Relaxed point defects in Hf2MoC3 (P-3m1)

Each is one defect in a periodic cell, named by the atoms that it adds and removes. Nearby atoms may have rearranged, and its site needn't be the most stable one. Unless it was free, the lattice is the bulk crystal's, which may come from another functional.

One interstitial H atom (C9HHf6Mo3), relaxed in r2SCAN with the lattice free:
19
Lattice="-4.8695 -2.8114 0 9.7391 0 0 4.8695 2.8114 7.8926" pbc="T T T"
C 0.038 -1.808 1.19
C 3.268 -1.808 1.19
C 6.523 -1.823 1.19
Hf 1.653 -0.876 2.47
Hf 4.9 -0.876 2.609
Hf 8.146 -0.876 2.609
C 3.286 0.066 3.899
C 6.523 0.051 3.899
C 9.76 0.066 3.899
Hf 4.908 1.003 5.244
Hf 8.138 1.003 5.244
Hf 11.392 0.989 5.244
C 6.523 1.935 6.564
C 9.769 1.935 6.596
C 13.016 1.935 6.596
H 6.523 1.935 7.668
Mo 3.55 0.219 7.862
Mo 9.496 0.219 7.862
Mo 11.392 2.557 7.862

One interstitial N atom (C36Hf24Mo12N), relaxed in r2SCAN with the lattice free:
73
Lattice="-3.2289 -5.5926 7.8823 -6.4578 0 -7.8822 3.2289 -5.5926 -7.8822" pbc="T T T"
C -3.225 -5.597 -11.865
Hf -4.877 -4.694 -10.57
Hf -1.571 -4.683 -10.57
Hf -3.229 -7.48 -10.464
N -3.227 -3.734 -9.438
C -4.833 -6.528 -9.172
C -1.618 -6.531 -9.164
C -3.227 -3.734 -8.095
Mo -6.334 -11.065 -7.914
Mo -5.012 -8.352 -7.914
Mo -3.222 -5.842 -7.864
Mo -6.291 -5.505 -7.938
Mo -0.162 -5.503 -7.938
Mo -5.055 -2.685 -7.864
C -4.858 -10.256 -6.68
C -6.451 -7.478 -6.68
C -3.225 -7.465 -6.673
C -0.005 -7.486 -6.672
C 1.627 -4.654 -6.68
C -6.46 -1.871 -6.673
C -4.942 -4.718 -6.611
C -1.518 -4.727 -6.611
C -3.222 -1.758 -6.611
Hf -3.222 -9.328 -5.411
Hf 1.612 -6.535 -5.411
Hf -3.227 -3.734 -5.411
Hf -6.456 -9.327 -5.305
Hf -4.841 -6.528 -5.297
Hf -1.61 -6.544 -5.284
Hf -6.469 -3.729 -5.284
Hf -0.001 -3.735 -5.297
Hf -4.84 -0.94 -5.297
C -4.844 -8.393 -3.983
C -1.608 -8.396 -3.969
C -6.456 -5.595 -3.973
C -3.228 -5.598 -3.981
C -0.001 -5.6 -3.973
C -4.841 -2.802 -3.981
C -1.613 -2.803 -3.981
Hf -6.463 -7.418 -2.687
Hf -1.607 -10.274 -2.593
Hf -3.211 -7.455 -2.582
Hf -0.015 -7.46 -2.593
Hf -8.06 -4.654 -2.593
Hf -1.627 -4.678 -2.601
Hf -4.845 -4.648 -2.601
Hf -3.21 -1.877 -2.601
Hf -0.013 -1.86 -2.582
C -3.234 -9.32 -1.29
C 0.002 -9.327 -1.295
C -8.073 -6.54 -1.29
C -4.839 -6.535 -1.282
C -3.227 -3.734 -1.307
C 0.004 -3.729 -1.282
C -1.594 -6.518 -1.231
C -6.455 -3.757 -1.231
C -1.633 -0.928 -1.231
Mo -6.457 -5.788 -0.056
Mo -1.565 -8.564 -0.032
Mo -4.634 -8.269 0.018
Mo -3.342 -5.466 -0.027
Mo -1.671 -2.968 -0.027
Mo -4.669 -2.769 -0.027
C -3.226 -7.459 1.21
C -4.819 -4.661 1.21
C -1.629 -4.649 1.21
Hf -1.614 -6.525 2.471
Hf -4.831 -6.521 2.598
Hf -3.227 -3.734 2.615
C -1.613 -8.398 3.899
C -6.453 -5.6 3.91
C -3.229 -5.594 3.913
C -1.616 -2.806 3.913

One interstitial O atom (C36Hf24Mo12O), relaxed in r2SCAN with the lattice free:
73
Lattice="-3.2252 -5.5862 7.909 -6.4504 0 -7.909 3.2252 -5.5862 -7.909" pbc="T T T"
C -3.223 -5.6 -11.918
Hf -4.914 -4.714 -10.619
Hf -1.527 -4.702 -10.619
Hf -3.227 -7.457 -10.499
O -3.224 -3.73 -9.819
C -4.826 -6.502 -9.201
C -1.62 -6.504 -9.192
C -3.224 -3.73 -8.386
Mo -4.989 -8.314 -7.934
Mo -3.22 -5.821 -7.884
Mo -6.273 -5.491 -7.947
Mo -0.174 -5.49 -7.947
Mo -5.037 -2.688 -7.884
C -4.853 -10.258 -6.696
C -6.432 -7.463 -6.696
C -3.223 -7.461 -6.67
C -0.019 -7.474 -6.685
C 1.613 -4.641 -6.696
C -6.455 -1.865 -6.67
C -4.9 -4.69 -6.634
C -1.554 -4.701 -6.634
C -3.217 -1.798 -6.634
Hf -3.216 -9.324 -5.423
Hf 1.603 -6.526 -5.423
Hf -3.224 -3.73 -5.386
Hf -6.449 -9.316 -5.325
Hf -4.828 -6.519 -5.308
Hf -1.616 -6.537 -5.291
Hf -6.458 -3.718 -5.291
Hf -0.006 -3.725 -5.308
Hf -4.837 -0.946 -5.308
C -4.83 -8.381 -4.009
C -1.604 -8.388 -3.972
C -6.447 -5.575 -3.986
C -3.225 -5.594 -3.975
C -0.014 -5.599 -3.986
C -4.837 -2.797 -3.975
C -1.609 -2.799 -3.975
Hf -6.456 -7.361 -2.71
Hf -1.594 -10.263 -2.587
Hf -3.219 -7.456 -2.59
Hf -0.021 -7.461 -2.587
Hf -1.634 -4.677 -2.589
Hf -8.056 -4.638 -2.587
Hf -4.839 -4.633 -2.589
Hf -3.198 -1.88 -2.589
Hf 0.001 -1.863 -2.59
C -3.247 -9.318 -1.292
C 0.002 -9.316 -1.281
C -8.048 -6.542 -1.292
C -4.848 -6.54 -1.283
C -3.224 -3.73 -1.285
C 0.023 -3.732 -1.283
C -1.604 -6.518 -1.22
C -6.448 -3.738 -1.22
C -1.618 -0.933 -1.22
Mo -1.596 -8.553 -0.025
Mo -4.64 -8.267 0.025
Mo -6.449 -5.795 -0.038
Mo -9.536 -5.495 -0.025
Mo -3.36 -5.493 -0.016
Mo -1.629 -2.966 -0.016
Mo -4.682 -2.73 -0.016
C -3.218 -7.45 1.239
C -4.809 -4.669 1.224
C -1.618 -4.633 1.224
Hf -1.608 -6.512 2.486
Hf -4.822 -6.521 2.618
Hf -3.224 -3.73 2.631
C -1.618 -8.382 3.9
C -6.435 -5.602 3.923
C -3.224 -5.584 3.937
C -1.617 -2.804 3.937

One interstitial He atom (C36HeHf24Mo12), relaxed in r2SCAN with the lattice free:
73
Lattice="-3.2236 -5.5835 7.8737 -6.4472 0 -7.8737 3.2236 -5.5835 -7.8737" pbc="T T T"
C -3.227 -5.696 -11.853
He -3.228 -3.739 -11.28
Hf -3.213 -7.463 -10.468
Hf -4.903 -4.682 -10.415
Hf -1.573 -4.717 -10.415
C -4.839 -6.532 -9.137
C -1.609 -6.533 -9.081
C -3.228 -3.739 -9.107
Mo -4.678 -8.294 -7.907
Mo -3.392 -5.517 -7.878
Mo 0.153 -5.525 -7.893
Mo -1.606 -2.991 -7.878
Mo -4.687 -2.708 -7.878
C -4.81 -10.266 -6.66
C -3.239 -7.466 -6.653
C 0.018 -7.471 -6.651
C -6.455 -7.428 -6.66
C 1.581 -4.688 -6.66
C -6.451 -1.865 -6.653
C -4.821 -4.68 -6.644
C -1.616 -4.648 -6.644
C -3.247 -1.888 -6.644
Hf -6.452 -9.322 -5.506
Hf -1.61 -6.527 -5.385
Hf -6.452 -3.745 -5.385
Hf -3.226 -9.31 -5.257
Hf -4.833 -6.532 -5.258
Hf 1.616 -6.538 -5.257
Hf -3.228 -3.739 -5.254
Hf -0.006 -3.732 -5.258
Hf -4.845 -0.952 -5.258
C -1.608 -8.396 -3.953
C -4.757 -8.342 -3.979
C -3.226 -5.588 -3.954
C -4.831 -2.815 -3.954
C -1.627 -2.812 -3.954
C 1.523 -2.761 -3.979
C -6.454 -5.6 -3.946
C -0.002 -5.602 -3.946
C -3.227 -0.013 -3.946
Hf -1.595 -10.25 -2.581
Hf -0.013 -7.48 -2.581
Hf -3.234 -7.447 -2.594
Hf -8.076 -4.652 -2.581
Hf -4.841 -4.671 -2.581
Hf -1.614 -4.67 -2.581
Hf -3.229 -1.875 -2.581
Hf -0.014 -1.889 -2.594
Hf -6.432 -7.4 -2.541
C -3.227 -9.321 -1.263
C -8.065 -6.53 -1.263
C -1.622 -6.533 -1.276
C -6.451 -3.732 -1.276
C -3.228 -3.739 -1.262
C -1.611 -0.95 -1.276
C -0.004 -9.322 -1.202
C -4.841 -6.522 -1.207
C -0.011 -3.744 -1.207
Mo -1.781 -8.3 -0.034
Mo -0.019 -5.774 -0.02
Mo -6.595 -5.5 -0.02
Mo -3.081 -5.516 -0.028
Mo -4.841 -2.977 -0.028
Mo -1.762 -2.722 -0.028
Mo -0.001 -0.205 -0.034
C -3.218 -7.468 1.221
C -1.636 -4.683 1.223
C -4.842 -4.645 1.223
Hf -4.845 -6.527 2.488
Hf -1.628 -6.534 2.616
Hf -3.228 -3.739 2.604
C -3.228 -5.591 3.92
C -1.624 -2.812 3.92

One interstitial F atom (C36FHf24Mo12), relaxed in r2SCAN with the lattice free:
73
Lattice="-3.2515 -5.6137 7.8756 -6.4573 0.0067 -7.8521 3.2512 -5.5998 -7.8658" pbc="T T T"
C -0.002 -5.592 -11.808
C -4.838 -8.414 -11.74
C -3.235 -5.609 -11.735
Hf -1.601 -4.682 -10.451
Hf -3.222 -7.463 -10.423
Hf -4.855 -4.67 -10.311
C -4.897 -6.525 -9.06
C -1.602 -6.537 -9.107
C -3.204 -3.738 -9.058
Mo -5.034 -8.103 -7.898
Mo -1.707 -2.947 -7.868
Mo -1.414 -8.305 -7.819
Mo -3.105 -5.693 -7.793
Mo -0.119 -5.592 -7.834
Mo -4.885 -2.592 -7.783
C -3.314 -9.405 -7.615
C 0.039 -7.454 -6.599
C -3.258 -7.329 -6.578
C -4.87 -4.667 -6.642
C -1.63 -4.696 -6.581
C 1.629 -4.681 -6.604
C -6.468 -1.856 -6.586
C -3.246 -1.901 -6.559
C -6.494 -7.477 -6.535
F -5.132 -10.442 -6.276
Hf -3.186 -9.312 -5.331
Hf 1.609 -6.548 -5.284
Hf -3.255 -3.767 -5.281
Hf -0.015 -3.743 -5.27
Hf -4.886 -6.536 -5.247
Hf -1.626 -6.54 -5.219
Hf -6.486 -3.772 -5.239
Hf -6.569 -9.307 -5.108
Hf -4.855 -1.046 -5.127
C -4.856 -8.44 -3.925
C -1.639 -8.433 -3.933
C -6.479 -5.604 -3.874
C -3.242 -5.622 -3.885
C -0.013 -5.606 -3.892
C -4.875 -2.836 -3.881
C -1.614 -2.825 -3.902
C 1.586 -2.809 -3.892
Hf -1.64 -10.264 -2.581
Hf -6.482 -7.485 -2.565
Hf -0.019 -7.478 -2.604
Hf -4.829 -4.696 -2.579
Hf -1.629 -4.68 -2.572
Hf 0.002 -1.889 -2.589
Hf -3.242 -7.488 -2.484
Hf -8.137 -4.703 -2.5
Hf -3.213 -1.878 -2.526
C -3.253 -9.377 -1.17
C -0.009 -9.366 -1.198
C -4.85 -6.612 -1.199
C -8.116 -6.532 -1.18
C -1.62 -6.541 -1.204
C -3.231 -3.746 -1.233
C -0.035 -3.734 -1.167
C -1.628 -0.938 -1.212
C -6.456 -3.735 -1.112
Mo -0.267 -0.124 -0.093
Mo -6.295 -5.941 -0.04
Mo -0.172 -5.66 0.038
Mo -1.627 -2.928 0.035
Mo -1.453 -8.49 0.059
Mo -3.249 -5.485 0.072
C -3.245 -7.497 1.232
C -4.75 -4.777 1.271
C -1.647 -4.687 1.292
Hf -4.868 -6.59 2.61
Hf -1.661 -6.551 2.592
Hf -3.244 -3.752 2.631
C -3.264 -5.618 3.973

One interstitial B atom (BC36Hf24Mo12), relaxed in r2SCAN with the lattice free:
73
Lattice="-3.2709 -5.606 7.8756 -6.4419 -0.0097 -7.8417 3.2332 -5.5601 -7.8586" pbc="T T T"
C -3.197 -5.58 -11.79
C -4.814 -2.815 -11.773
Hf -1.537 -4.618 -10.583
Hf -3.213 -7.444 -10.414
Hf -4.815 -4.666 -10.421
C -4.895 -6.561 -9.156
C -1.671 -6.368 -8.999
C -3.08 -3.854 -9.009
B -1.902 -4.789 -8.273
Mo -4.953 -2.744 -7.871
Mo -4.935 -8.296 -7.827
Mo -6.379 -5.682 -7.809
Mo 0.228 -5.67 -7.845
Mo -3.614 -5.847 -7.716
C -4.862 -10.262 -6.672
C -1.617 -4.67 -6.745
C -6.478 -7.467 -6.582
C -3.294 -7.479 -6.558
C 0.021 -7.435 -6.609
C -4.889 -4.689 -6.564
C 1.631 -4.676 -6.618
C -6.439 -1.895 -6.592
C -3.192 -1.86 -6.62
Hf -6.483 -9.338 -5.307
Hf -3.239 -9.319 -5.336
Hf -1.613 -6.531 -5.278
Hf 1.632 -6.521 -5.254
Hf -6.472 -3.756 -5.273
Hf -3.24 -3.721 -5.308
Hf 0.017 -3.723 -5.281
Hf -4.82 -0.946 -5.317
Hf -4.885 -6.541 -5.187
C -4.861 -8.397 -3.93
C -1.623 -8.375 -3.939
C -6.481 -5.604 -3.888
C -3.221 -5.582 -3.925
C -0.008 -5.575 -3.934
C -8.07 -2.828 -3.9
C -4.834 -2.797 -3.915
C -1.612 -2.809 -3.937
Hf -1.615 -10.235 -2.575
Hf -6.466 -7.479 -2.55
Hf -3.228 -7.438 -2.586
Hf -0.01 -7.448 -2.586
Hf -4.851 -4.662 -2.569
Hf -3.213 -1.862 -2.588
Hf 0.011 -1.864 -2.602
Hf -8.072 -4.689 -2.507
Hf -1.619 -4.653 -2.52
C -4.843 -6.504 -1.302
C -1.58 -0.95 -1.32
C -3.187 -9.263 -1.242
C -0.035 -9.306 -1.203
C -8.086 -6.582 -1.196
C -1.632 -6.532 -1.196
C -6.45 -3.737 -1.186
C -3.254 -3.709 -1.204
C 0.013 -3.719 -1.213
Mo -1.651 -8.37 -0.039
Mo -4.77 -8.136 0.031
Mo -6.359 -5.703 0.023
Mo -3.383 -5.626 0.023
Mo -4.811 -2.856 -0.026
Mo -1.607 -2.662 0.005
Mo -0.08 -0.113 -0.009
C -4.848 -4.674 1.248
C -1.636 -4.667 1.191
C -3.254 -7.434 1.276
Hf -4.854 -6.53 2.619
Hf -1.643 -6.526 2.556
Hf -3.227 -3.741 2.566
C -6.478 -5.629 3.921
C -3.238 -5.596 3.938

One interstitial Co atom (C36CoHf24Mo12), relaxed in r2SCAN with the lattice free:
73
Lattice="-3.2238 -5.6125 7.9125 -6.4448 0.0108 -7.9038 3.227 -5.5965 -7.8999" pbc="T T T"
C -3.226 -5.608 -11.872
C -4.829 -2.805 -11.85
Hf -1.599 -4.644 -10.788
Hf -3.217 -7.484 -10.498
Hf -4.841 -4.66 -10.486
C -4.863 -6.555 -9.182
C -1.59 -6.533 -9.107
C -3.187 -3.722 -9.116
Co -1.634 -4.708 -8.46
Mo -4.896 -8.357 -7.918
Mo -4.787 -2.707 -7.939
Mo -6.355 -0.097 -7.901
Mo -3.558 -5.803 -7.78
Mo 0.329 -5.8 -7.792
C -4.831 -10.299 -6.689
C -4.856 -4.714 -6.652
C 1.632 -4.719 -6.658
C -6.415 -1.879 -6.668
C -6.478 -7.478 -6.63
C -3.273 -7.469 -6.635
C 0.037 -7.492 -6.593
C -1.601 -4.671 -6.581
C -3.202 -1.839 -6.617
Hf -6.466 -9.344 -5.386
Hf -3.203 -9.324 -5.398
Hf -6.441 -3.754 -5.351
Hf 1.642 -6.576 -5.265
Hf -1.602 -6.533 -5.296
Hf -3.213 -3.742 -5.3
Hf -0.004 -3.74 -5.285
Hf -4.815 -0.966 -5.341
Hf -4.87 -6.546 -5.239
C -4.827 -8.391 -3.981
C -1.615 -8.417 -3.949
C -6.449 -5.597 -3.932
C -3.226 -5.606 -3.936
C 0.012 -5.605 -3.938
C -8.048 -2.815 -3.933
C -4.83 -2.807 -3.949
C -1.607 -2.808 -3.942
Hf -1.591 -10.265 -2.576
Hf -6.46 -7.472 -2.607
Hf -3.211 -7.466 -2.604
Hf -0.004 -7.485 -2.582
Hf -8.053 -4.671 -2.576
Hf -1.599 -4.671 -2.552
Hf -3.213 -1.875 -2.628
Hf 0.011 -1.882 -2.57
Hf -4.834 -4.664 -2.548
C -1.617 -6.555 -1.256
C -8.037 -6.548 -1.281
C -1.575 -0.964 -1.27
C -0.012 -9.35 -1.207
C -3.266 -9.349 -1.198
C -4.832 -6.499 -1.241
C 0.022 -3.755 -1.199
C -6.449 -3.72 -1.205
C -3.21 -3.711 -1.236
Mo -1.658 -8.344 -0.013
Mo -0.021 -5.769 0.013
Mo -6.537 -5.695 -0.001
Mo -3.134 -5.607 0.034
Mo -4.747 -2.77 -0.031
Mo -1.691 -2.788 0
Mo -4.823 -8.057 0.087
C -4.815 -4.656 1.207
C -1.612 -4.687 1.232
C -3.224 -7.447 1.284
Hf -1.623 -6.552 2.61
Hf -4.812 -6.507 2.622
Hf -3.215 -3.734 2.603
C -6.426 -5.62 3.931
C -3.219 -5.604 3.969
